Relaxed structures from a DFT study of AlMe2Cl adsorbed on bare Cu2O(111)

They can include metastable forms and reference structures, such as a clean host or a free molecule. Learned potentials proposed many of the starting structures, and made any amorphous part.

A slab (1 Al, 2 C, 1 Cl, 64 Cu, 6 H and 32 O atoms), relaxed in r2SCAN+rVV10 with the first 48 atoms held:
106
Lattice="11.9648 0 0 -5.9824 10.3618 0 0 0 30" pbc="T T F"
O 3.5 1.739 5
O 9.482 1.739 5
O 0.509 6.92 5
O 6.491 6.92 5
Cu -1.04 2.603 5.627
Cu 4.942 2.603 5.627
Cu -4.031 7.784 5.627
Cu 1.951 7.784 5.627
Cu 3.378 0.077 5.687
Cu 9.361 0.077 5.687
Cu 2.124 2.662 5.716
Cu 8.107 2.662 5.716
Cu 0.387 5.258 5.687
Cu 6.369 5.258 5.687
Cu -0.867 7.843 5.716
Cu 5.116 7.843 5.716
O 0.505 3.472 6.111
O 6.487 3.472 6.111
O -2.486 8.653 6.111
O 3.496 8.653 6.111
Cu -2.011 4.684 6.224
Cu 3.971 4.684 6.224
Cu -5.002 9.865 6.224
Cu 0.98 9.865 6.224
O -0.15 0.395 7.472
O 5.833 0.395 7.472
O -3.141 5.576 7.472
O 2.841 5.576 7.472
Cu 0.05 3.676 7.914
Cu 6.032 3.676 7.914
Cu -2.941 8.857 7.914
Cu 3.041 8.857 7.914
Cu 1.334 1.229 8.211
Cu 4.325 1.218 8.158
Cu 7.316 1.229 8.211
Cu 10.307 1.218 8.158
Cu -1.658 6.41 8.211
Cu 1.334 6.399 8.158
Cu 4.325 6.41 8.211
Cu 7.316 6.399 8.158
Cu 2.772 3.872 8.253
Cu 8.754 3.872 8.253
Cu -0.219 9.053 8.253
Cu 5.763 9.053 8.253
O 2.842 2.11 8.836
O 8.824 2.11 8.836
O -0.149 7.291 8.836
O 5.833 7.291 8.836
O -3.302 9.014 9.74
O 2.701 9.177 9.719
O -0.136 3.68 9.768
O 5.72 3.79 9.756
Cu 1.295 4.724 10.338
Cu 7.277 4.665 10.296
Cu -1.61 4.599 10.42
Cu 4.258 4.76 10.356
Cu -3.184 7.27 10.369
Cu 2.722 7.444 10.373
Cu 1.158 9.95 10.422
Cu 5.68 2.08 10.485
Cu -1.804 9.821 10.501
Cu 4.233 9.934 10.473
Cu -0.18 1.988 10.555
Cu 8.757 2.368 10.634
Cu -4.774 9.818 10.567
Cu 2.82 1.896 10.658
Cu -0.247 7.134 10.657
Cu 5.706 7.228 10.656
O -3.133 5.505 10.932
O 2.772 5.702 10.952
O 5.645 0.364 11.215
O 11.696 0.295 11.349
Cu 8.586 0.59 12.341
O 2.876 1.678 12.491
O 8.65 2.483 12.463
Cu 2.697 4.676 12.536
O -0.256 6.988 12.489
O 5.488 7.189 12.485
Cu 7.891 5.604 12.577
Cu 3.999 8.22 12.623
Cu 1.155 8.129 12.687
Cu -1.596 3.063 12.773
Cu 1.406 2.677 12.94
Cu 7.048 3.252 12.946
Cu 0.032 5.202 12.857
Cu -1.883 7.779 12.861
Cu 7.122 7.902 12.935
Cu -3.216 10.249 12.872
Cu 6.085 0.596 13.015
Cu 4.235 2.801 13.009
Cu 5.471 5.432 13.02
Cu 11.025 0.355 13.117
O 2.554 9.218 13.195
O -0.033 3.539 13.555
O -3.324 8.595 13.568
O 5.524 3.8 13.755
H -0.59 1.164 14.69
Al 2.877 9.761 14.865
Cl 6.916 0.659 15.048
C 10.531 0.56 15.117
H 9.987 1.377 15.611
H 5.043 10.321 15.886
H 3.641 7.707 16.177
H 1.88 7.805 16.158
C 2.795 8.399 16.242
H 2.809 8.825 17.249

A slab (1 Al, 2 C, 1 Cl, 64 Cu, 6 H and 32 O atoms), relaxed in r2SCAN+rVV10 with the first 48 atoms held:
106
Lattice="11.9648 0 0 -5.9824 10.3618 0 0 0 30" pbc="T T F"
O 3.5 1.739 5
O 9.482 1.739 5
O 0.509 6.92 5
O 6.491 6.92 5
Cu -1.04 2.603 5.627
Cu 4.942 2.603 5.627
Cu -4.031 7.784 5.627
Cu 1.951 7.784 5.627
Cu 3.378 0.077 5.687
Cu 9.361 0.077 5.687
Cu 2.124 2.662 5.716
Cu 8.107 2.662 5.716
Cu 0.387 5.258 5.687
Cu 6.369 5.258 5.687
Cu -0.867 7.843 5.716
Cu 5.116 7.843 5.716
O 0.505 3.472 6.111
O 6.487 3.472 6.111
O -2.486 8.653 6.111
O 3.496 8.653 6.111
Cu -2.011 4.684 6.224
Cu 3.971 4.684 6.224
Cu -5.002 9.865 6.224
Cu 0.98 9.865 6.224
O -0.15 0.395 7.472
O 5.833 0.395 7.472
O -3.141 5.576 7.472
O 2.841 5.576 7.472
Cu 0.05 3.676 7.914
Cu 6.032 3.676 7.914
Cu -2.941 8.857 7.914
Cu 3.041 8.857 7.914
Cu 1.334 1.229 8.211
Cu 4.325 1.218 8.158
Cu 7.316 1.229 8.211
Cu 10.307 1.218 8.158
Cu -1.658 6.41 8.211
Cu 1.334 6.399 8.158
Cu 4.325 6.41 8.211
Cu 7.316 6.399 8.158
Cu 2.772 3.872 8.253
Cu 8.754 3.872 8.253
Cu -0.219 9.053 8.253
Cu 5.763 9.053 8.253
O 2.842 2.11 8.836
O 8.824 2.11 8.836
O -0.149 7.291 8.836
O 5.833 7.291 8.836
O 5.702 3.878 9.737
O -3.263 8.953 9.743
O 2.693 9.095 9.727
O -0.184 3.687 9.753
Cu 1.258 4.717 10.309
Cu 7.29 4.678 10.3
Cu -1.755 9.914 10.267
Cu 4.22 4.785 10.38
Cu -3.179 7.218 10.388
Cu 2.698 7.377 10.417
Cu 1.213 9.981 10.397
Cu -0.198 1.979 10.481
Cu 5.685 2.173 10.462
Cu -1.66 4.553 10.451
Cu -4.752 9.766 10.487
Cu 4.213 9.866 10.471
Cu 2.783 1.828 10.661
Cu 8.685 2.203 10.657
Cu -0.245 7.03 10.657
Cu 5.662 7.229 10.662
O -3.137 5.484 11.029
O 2.714 5.648 11.036
O 5.686 0.435 11.075
O 11.723 0.266 11.207
O 2.819 1.434 12.482
O 8.532 2.289 12.488
Cu 2.512 4.429 12.473
O -0.258 6.733 12.491
O 5.435 7.188 12.495
Cu -0.732 9.636 12.502
Cu 8.486 0.442 12.627
Cu 7.808 5.451 12.625
Cu 3.902 8.206 12.63
Cu 10.273 2.803 12.83
Cu 1.064 7.96 12.82
Cu 4.131 2.658 12.918
Cu 6.946 3.127 12.899
Cu -0.023 4.942 12.881
Cu 11.229 0.165 13
Cu 1.329 2.4 12.969
Cu 5.407 5.403 12.959
Cu -1.814 7.577 13.009
Cu 7.114 7.791 12.958
Cu -3.164 10.017 12.958
O 2.416 9.082 13.365
O -0.109 3.278 13.562
O 5.397 3.727 13.607
O -3.295 8.36 13.658
Cl 4.817 10.243 15.094
Al 2.684 9.267 15.173
H 7.567 1.239 15.309
H 3.72 6.925 15.422
H 0.408 10.334 15.642
C 7.431 0.276 15.814
H 2.014 6.884 15.853
C 2.927 7.485 15.931
H 7.527 0.468 16.886
H 3.194 7.511 16.992

A slab (1 Al, 2 C, 1 Cl, 64 Cu, 6 H and 32 O atoms), relaxed in r2SCAN+rVV10 with the first 48 atoms held:
106
Lattice="11.9648 0 0 -5.9824 10.3618 0 0 0 30" pbc="T T F"
O 3.5 1.739 5
O 9.482 1.739 5
O 0.509 6.92 5
O 6.491 6.92 5
Cu -1.04 2.603 5.627
Cu 4.942 2.603 5.627
Cu -4.031 7.784 5.627
Cu 1.951 7.784 5.627
Cu 3.378 0.077 5.687
Cu 9.361 0.077 5.687
Cu 2.124 2.662 5.716
Cu 8.107 2.662 5.716
Cu 0.387 5.258 5.687
Cu 6.369 5.258 5.687
Cu -0.867 7.843 5.716
Cu 5.116 7.843 5.716
O 0.505 3.472 6.111
O 6.487 3.472 6.111
O -2.486 8.653 6.111
O 3.496 8.653 6.111
Cu -2.011 4.684 6.224
Cu 3.971 4.684 6.224
Cu -5.002 9.865 6.224
Cu 0.98 9.865 6.224
O -0.15 0.395 7.472
O 5.833 0.395 7.472
O -3.141 5.576 7.472
O 2.841 5.576 7.472
Cu 0.05 3.676 7.914
Cu 6.032 3.676 7.914
Cu -2.941 8.857 7.914
Cu 3.041 8.857 7.914
Cu 1.334 1.229 8.211
Cu 4.325 1.218 8.158
Cu 7.316 1.229 8.211
Cu 10.307 1.218 8.158
Cu -1.658 6.41 8.211
Cu 1.334 6.399 8.158
Cu 4.325 6.41 8.211
Cu 7.316 6.399 8.158
Cu 2.772 3.872 8.253
Cu 8.754 3.872 8.253
Cu -0.219 9.053 8.253
Cu 5.763 9.053 8.253
O 2.842 2.11 8.836
O 8.824 2.11 8.836
O -0.149 7.291 8.836
O 5.833 7.291 8.836
O 5.71 3.878 9.738
O -3.257 8.949 9.743
O 2.691 9.089 9.728
O -0.184 3.689 9.752
Cu 1.26 4.718 10.308
Cu 7.295 4.68 10.304
Cu -1.752 9.915 10.266
Cu 4.225 4.781 10.378
Cu -3.175 7.214 10.39
Cu 2.701 7.372 10.42
Cu 1.216 9.977 10.405
Cu -0.201 1.979 10.474
Cu 5.693 2.172 10.461
Cu -1.659 4.555 10.451
Cu -4.746 9.764 10.478
Cu 4.214 9.856 10.465
Cu 2.784 1.824 10.661
Cu 8.687 2.186 10.659
Cu -0.227 7.035 10.659
Cu 5.672 7.218 10.663
O -3.132 5.483 11.036
O 2.72 5.642 11.037
O 5.688 0.435 11.077
O 11.725 0.263 11.189
O 2.817 1.414 12.48
O 8.539 2.266 12.492
Cu 2.519 4.405 12.46
O -0.225 6.728 12.493
O 5.453 7.166 12.495
Cu -0.712 9.616 12.489
Cu 7.823 5.418 12.64
Cu 3.924 8.196 12.615
Cu 8.497 0.425 12.667
Cu 10.278 2.786 12.831
Cu 1.093 7.956 12.834
Cu 4.132 2.636 12.916
Cu 6.95 3.1 12.902
Cu -0.011 4.933 12.877
Cu 11.27 0.144 12.989
Cu 1.33 2.383 12.968
Cu 5.419 5.38 12.955
Cu -1.788 7.561 13.009
Cu 7.133 7.768 12.955
Cu -3.153 9.996 12.953
O 2.451 9.066 13.394
O -0.104 3.27 13.559
O 5.4 3.703 13.603
O -3.274 8.337 13.653
Cl 4.906 10.204 15.086
Al 2.796 9.174 15.197
H 3.915 6.853 15.3
H 7.637 1.102 15.479
H 2.221 6.736 15.763
C 3.117 7.362 15.854
H 0.54 10.164 15.888
C 7.565 0.126 15.973
H 3.405 7.342 16.909
H 7.756 0.298 17.036

A slab (1 Al, 2 C, 1 Cl, 64 Cu, 6 H and 32 O atoms), relaxed in r2SCAN+rVV10 with the first 48 atoms held:
106
Lattice="11.9648 0 0 -5.9824 10.3618 0 0 0 30" pbc="T T F"
O 3.5 1.739 5
O 9.482 1.739 5
O 0.509 6.92 5
O 6.491 6.92 5
Cu -1.04 2.603 5.627
Cu 4.942 2.603 5.627
Cu -4.031 7.784 5.627
Cu 1.951 7.784 5.627
Cu 3.378 0.077 5.687
Cu 9.361 0.077 5.687
Cu 2.124 2.662 5.716
Cu 8.107 2.662 5.716
Cu 0.387 5.258 5.687
Cu 6.369 5.258 5.687
Cu -0.867 7.843 5.716
Cu 5.116 7.843 5.716
O 0.505 3.472 6.111
O 6.487 3.472 6.111
O -2.486 8.653 6.111
O 3.496 8.653 6.111
Cu -2.011 4.684 6.224
Cu 3.971 4.684 6.224
Cu -5.002 9.865 6.224
Cu 0.98 9.865 6.224
O -0.15 0.395 7.472
O 5.833 0.395 7.472
O -3.141 5.576 7.472
O 2.841 5.576 7.472
Cu 0.05 3.676 7.914
Cu 6.032 3.676 7.914
Cu -2.941 8.857 7.914
Cu 3.041 8.857 7.914
Cu 1.334 1.229 8.211
Cu 4.325 1.218 8.158
Cu 7.316 1.229 8.211
Cu 10.307 1.218 8.158
Cu -1.658 6.41 8.211
Cu 1.334 6.399 8.158
Cu 4.325 6.41 8.211
Cu 7.316 6.399 8.158
Cu 2.772 3.872 8.253
Cu 8.754 3.872 8.253
Cu -0.219 9.053 8.253
Cu 5.763 9.053 8.253
O 2.842 2.11 8.836
O 8.824 2.11 8.836
O -0.149 7.291 8.836
O 5.833 7.291 8.836
O 5.683 4.004 9.717
O -3.272 9.003 9.747
O 2.698 8.986 9.744
O -0.153 3.709 9.76
Cu 7.293 4.723 10.309
Cu -1.76 9.935 10.307
Cu -0.228 1.98 10.439
Cu 5.694 2.286 10.415
Cu -1.636 4.592 10.414
Cu -3.174 7.262 10.374
Cu 1.242 9.958 10.369
Cu 1.291 4.638 10.495
Cu 4.192 4.799 10.491
Cu 2.687 7.303 10.545
Cu -4.773 9.826 10.469
Cu 4.181 9.828 10.488
Cu 8.575 2.115 10.646
Cu 2.926 1.977 10.651
Cu -0.226 7.159 10.659
Cu 5.638 7.389 10.661
O 5.711 0.517 10.931
O -3.111 5.517 10.988
O 11.672 0.288 11.203
O 2.697 5.589 11.275
Cu 1.28 2.739 12.421
O 2.947 1.839 12.479
O 8.353 2.2 12.469
O -0.332 6.992 12.491
O 5.463 7.569 12.495
Cu -0.492 9.924 12.548
Cu 7.844 5.775 12.559
Cu 10.039 2.865 12.707
Cu -0.274 5.179 12.699
Cu 2.934 0.024 12.834
Cu 4.304 3.047 12.803
Cu 8.268 0.396 12.867
Cu 6.965 3.342 12.877
Cu 7.15 8.164 12.94
Cu 3.866 8.386 12.88
Cu 0.189 0.336 13.019
Cu 2.444 5.008 13.037
Cu 5.503 5.806 12.995
Cu -1.847 7.916 12.963
Cu 1.06 8.097 12.961
O -0.28 3.43 13.309
O 5.516 4.13 13.603
O -3.27 8.772 13.634
O 2.386 9.116 13.596
H 1.208 0.854 14.483
H 11.299 0.793 14.641
C 0.304 1.167 15.067
Al 0.092 3.158 15.055
Cl 2.09 4.333 15.096
H 0.404 0.61 16.001
H -1.241 5.083 16.074
H 9.853 3.564 16.282
C -1.117 4.02 16.304
H -0.758 3.958 17.335

A slab (1 Al, 2 C, 1 Cl, 64 Cu, 6 H and 32 O atoms), relaxed in r2SCAN+rVV10 with the first 48 atoms held:
106
Lattice="11.9648 0 0 -5.9824 10.3618 0 0 0 30" pbc="T T F"
O 3.5 1.739 5
O 9.482 1.739 5
O 0.509 6.92 5
O 6.491 6.92 5
Cu -1.04 2.603 5.627
Cu 4.942 2.603 5.627
Cu -4.031 7.784 5.627
Cu 1.951 7.784 5.627
Cu 3.378 0.077 5.687
Cu 9.361 0.077 5.687
Cu 2.124 2.662 5.716
Cu 8.107 2.662 5.716
Cu 0.387 5.258 5.687
Cu 6.369 5.258 5.687
Cu -0.867 7.843 5.716
Cu 5.116 7.843 5.716
O 0.505 3.472 6.111
O 6.487 3.472 6.111
O -2.486 8.653 6.111
O 3.496 8.653 6.111
Cu -2.011 4.684 6.224
Cu 3.971 4.684 6.224
Cu -5.002 9.865 6.224
Cu 0.98 9.865 6.224
O -0.15 0.395 7.472
O 5.833 0.395 7.472
O -3.141 5.576 7.472
O 2.841 5.576 7.472
Cu 0.05 3.676 7.914
Cu 6.032 3.676 7.914
Cu -2.941 8.857 7.914
Cu 3.041 8.857 7.914
Cu 1.334 1.229 8.211
Cu 4.325 1.218 8.158
Cu 7.316 1.229 8.211
Cu 10.307 1.218 8.158
Cu -1.658 6.41 8.211
Cu 1.334 6.399 8.158
Cu 4.325 6.41 8.211
Cu 7.316 6.399 8.158
Cu 2.772 3.872 8.253
Cu 8.754 3.872 8.253
Cu -0.219 9.053 8.253
Cu 5.763 9.053 8.253
O 2.842 2.11 8.836
O 8.824 2.11 8.836
O -0.149 7.291 8.836
O 5.833 7.291 8.836
O -0.257 3.72 9.743
O 5.738 3.771 9.748
O -3.251 9.053 9.736
O 2.736 9.107 9.714
Cu 1.232 4.726 10.255
Cu 4.256 4.711 10.342
Cu 7.249 4.723 10.288
Cu -1.712 4.646 10.426
Cu -3.208 7.321 10.408
Cu 2.77 7.395 10.409
Cu -4.76 9.884 10.424
Cu -1.729 9.891 10.396
Cu -0.207 2.014 10.485
Cu 5.708 2.059 10.463
Cu 1.254 9.884 10.505
Cu 4.231 9.864 10.502
Cu 8.694 2.002 10.672
Cu 2.688 2.331 10.719
Cu -0.142 7.099 10.66
Cu 5.8 7.093 10.662
O 2.753 5.64 10.917
O -3.199 5.582 11.009
O 5.727 0.345 11.187
O 11.708 0.303 11.233
Cu 2.728 0.5 12.245
Cu 2.576 4.392 12.309
O 8.578 1.941 12.527
O -0.168 6.925 12.497
O 5.849 6.912 12.502
Cu 8.279 4.615 12.554
Cu -1.681 7.976 12.607
Cu 1.351 2.464 12.709
Cu 3.999 2.551 12.701
Cu 1.364 7.933 12.742
Cu 4.325 7.935 12.747
Cu 7.346 7.973 12.667
Cu 8.699 0.126 12.787
Cu 10.19 2.812 12.813
Cu -0.076 5.083 12.758
Cu 5.746 5.091 12.881
Cu 0.276 0.157 13.014
Cu 5.196 0.289 12.958
Cu 6.958 2.686 12.984
O -3.144 9.005 13.157
O -0.146 3.374 13.346
O 2.845 8.783 13.323
O 5.419 3.429 13.541
O 4.457 0.163 14.703
Al -2.966 9.469 14.857
Cl 1.027 0.231 15.076
H 5.179 1.91 15.552
C 5.116 0.846 15.784
H 6.119 0.435 15.915
H -1.946 7.575 16.22
H -3.707 7.484 16.264
C -2.859 8.173 16.289
H 4.549 0.703 16.707
H -2.864 8.643 17.276

A slab (1 Al, 2 C, 1 Cl, 64 Cu, 6 H and 32 O atoms), relaxed in r2SCAN+rVV10 with the first 48 atoms held:
106
Lattice="11.9648 0 0 -5.9824 10.3618 0 0 0 30" pbc="T T F"
O 3.5 1.739 5
O 9.482 1.739 5
O 0.509 6.92 5
O 6.491 6.92 5
Cu -1.04 2.603 5.627
Cu 4.942 2.603 5.627
Cu -4.031 7.784 5.627
Cu 1.951 7.784 5.627
Cu 3.378 0.077 5.687
Cu 9.361 0.077 5.687
Cu 2.124 2.662 5.716
Cu 8.107 2.662 5.716
Cu 0.387 5.258 5.687
Cu 6.369 5.258 5.687
Cu -0.867 7.843 5.716
Cu 5.116 7.843 5.716
O 0.505 3.472 6.111
O 6.487 3.472 6.111
O -2.486 8.653 6.111
O 3.496 8.653 6.111
Cu -2.011 4.684 6.224
Cu 3.971 4.684 6.224
Cu -5.002 9.865 6.224
Cu 0.98 9.865 6.224
O -0.15 0.395 7.472
O 5.833 0.395 7.472
O -3.141 5.576 7.472
O 2.841 5.576 7.472
Cu 0.05 3.676 7.914
Cu 6.032 3.676 7.914
Cu -2.941 8.857 7.914
Cu 3.041 8.857 7.914
Cu 1.334 1.229 8.211
Cu 4.325 1.218 8.158
Cu 7.316 1.229 8.211
Cu 10.307 1.218 8.158
Cu -1.658 6.41 8.211
Cu 1.334 6.399 8.158
Cu 4.325 6.41 8.211
Cu 7.316 6.399 8.158
Cu 2.772 3.872 8.253
Cu 8.754 3.872 8.253
Cu -0.219 9.053 8.253
Cu 5.763 9.053 8.253
O 2.842 2.11 8.836
O 8.824 2.11 8.836
O -0.149 7.291 8.836
O 5.833 7.291 8.836
O 5.725 3.718 9.743
O -0.244 3.771 9.748
O -3.245 9.105 9.714
O 2.731 9.051 9.736
Cu -1.727 4.711 10.341
Cu 1.267 4.722 10.287
Cu 7.215 4.724 10.255
Cu 4.271 4.644 10.426
Cu 2.773 7.319 10.407
Cu -3.212 7.393 10.41
Cu 1.221 9.883 10.423
Cu 4.253 9.89 10.393
Cu 5.775 2.013 10.485
Cu -0.274 2.059 10.462
Cu -4.727 9.883 10.503
Cu -1.751 9.863 10.502
Cu 2.712 2 10.672
Cu 8.672 2.326 10.72
Cu -0.185 7.09 10.662
Cu 5.842 7.096 10.66
O -3.23 5.637 10.919
O 2.784 5.58 11.011
O 5.725 0.302 11.234
O 11.709 0.343 11.183
Cu 8.711 0.494 12.244
Cu 8.561 4.385 12.307
O 2.597 1.938 12.527
O -0.136 6.904 12.501
O 5.817 6.92 12.496
Cu 2.296 4.609 12.553
Cu 4.302 7.969 12.602
Cu 7.335 2.458 12.71
Cu 9.982 2.544 12.703
Cu -1.658 7.931 12.747
Cu 7.347 7.93 12.743
Cu 1.361 7.966 12.665
Cu 2.717 0.123 12.788
Cu 4.21 2.808 12.813
Cu 5.909 5.077 12.759
Cu -0.238 5.084 12.882
Cu 6.259 0.15 13.015
Cu 11.18 0.281 12.954
Cu 0.977 2.68 12.985
O 2.838 8.997 13.15
O 5.839 3.369 13.348
O -3.138 8.78 13.324
O -0.563 3.421 13.542
O 10.446 0.144 14.7
Al 3.02 9.454 14.851
Cl 7.014 0.218 15.075
H -0.794 1.884 15.565
C 11.116 0.815 15.781
H 0.158 0.409 15.892
H 2.293 7.439 16.218
H 4.052 7.569 16.215
C 3.125 8.147 16.272
H 10.564 0.655 16.71
H 3.087 8.602 17.265

A slab (64 Cu and 32 O atoms), relaxed in r2SCAN+rVV10 with the first 48 atoms held:
96
Lattice="11.9648 0 0 -5.9824 10.3618 0 0 0 26" pbc="T T F"
O 3.5 1.739 5
O 9.482 1.739 5
O 0.509 6.92 5
O 6.491 6.92 5
Cu -1.04 2.603 5.627
Cu 4.942 2.603 5.627
Cu -4.031 7.784 5.627
Cu 1.951 7.784 5.627
Cu 3.378 0.077 5.687
Cu 9.361 0.077 5.687
Cu 2.124 2.662 5.716
Cu 8.107 2.662 5.716
Cu 0.387 5.258 5.687
Cu 6.369 5.258 5.687
Cu -0.867 7.843 5.716
Cu 5.116 7.843 5.716
O 0.505 3.472 6.111
O 6.487 3.472 6.111
O -2.486 8.653 6.111
O 3.496 8.653 6.111
Cu -2.011 4.684 6.224
Cu 3.971 4.684 6.224
Cu -5.002 9.865 6.224
Cu 0.98 9.865 6.224
O -0.15 0.395 7.472
O 5.833 0.395 7.472
O -3.141 5.576 7.472
O 2.841 5.576 7.472
Cu 0.05 3.676 7.914
Cu 6.032 3.676 7.914
Cu -2.941 8.857 7.914
Cu 3.041 8.857 7.914
Cu 1.334 1.229 8.211
Cu 4.325 1.218 8.158
Cu 7.316 1.229 8.211
Cu 10.307 1.218 8.158
Cu -1.658 6.41 8.211
Cu 1.334 6.399 8.158
Cu 4.325 6.41 8.211
Cu 7.316 6.399 8.158
Cu 2.772 3.872 8.253
Cu 8.754 3.872 8.253
Cu -0.219 9.053 8.253
Cu 5.763 9.053 8.253
O 2.842 2.11 8.836
O 8.824 2.11 8.836
O -0.149 7.291 8.836
O 5.833 7.291 8.836
O -0.33 3.88 9.718
O 5.664 3.905 9.718
O -3.313 9.085 9.717
O 2.658 9.06 9.718
Cu 5.745 2.124 10.263
Cu 1.246 4.714 10.265
Cu -3.229 7.306 10.265
Cu 4.234 9.895 10.265
Cu -0.308 2.154 10.384
Cu -1.817 4.752 10.414
Cu 4.176 4.774 10.417
Cu 7.178 4.752 10.368
Cu 2.682 7.334 10.384
Cu -1.799 9.932 10.367
Cu 1.173 9.933 10.415
Cu -4.799 9.956 10.417
Cu 8.477 2.191 10.658
Cu 2.562 2.308 10.66
Cu -0.493 7.373 10.658
Cu 5.553 7.492 10.659
O 5.657 0.429 11.082
O 11.647 0.446 11.089
O 2.677 5.626 11.091
O 8.652 5.61 11.085
Cu 10.272 0.865 12.339
Cu 4.605 1.414 12.329
Cu 1.3 6.038 12.343
Cu 7.596 6.589 12.332
O 7.948 2.411 12.443
O 2.099 2.644 12.445
O -1.018 7.592 12.444
O 5.093 7.83 12.445
Cu 6.401 3.334 12.848
Cu -2.568 8.511 12.848
Cu 7.978 0.641 12.931
Cu 2.217 0.853 12.868
Cu 9.553 3.208 12.875
Cu 0.527 3.524 12.852
Cu 3.646 3.507 12.927
Cu -0.994 5.822 12.931
Cu 5.207 6.038 12.866
Cu 0.588 8.389 12.876
Cu 3.522 8.71 12.855
Cu 6.644 8.688 12.926
O -1.022 4.135 13.544
O 5.098 4.372 13.537
O -3.869 9.549 13.541
O 1.975 9.317 13.551

The free adsorbate (1 Al, 2 C, 1 Cl and 6 H atoms), relaxed in r2SCAN+rVV10:
10
pbc="F F F"
Al -0.487 0.262 -0.159
C 1.154 1.256 -0.428
H 1.099 2.238 0.048
H 1.32 1.444 -1.493
H 2.034 0.741 -0.041
C -0.669 -1.513 0.594
H 0.282 -1.941 0.917
H -1.114 -2.199 -0.133
H -1.344 -1.505 1.454
Cl -2.274 1.215 -0.758
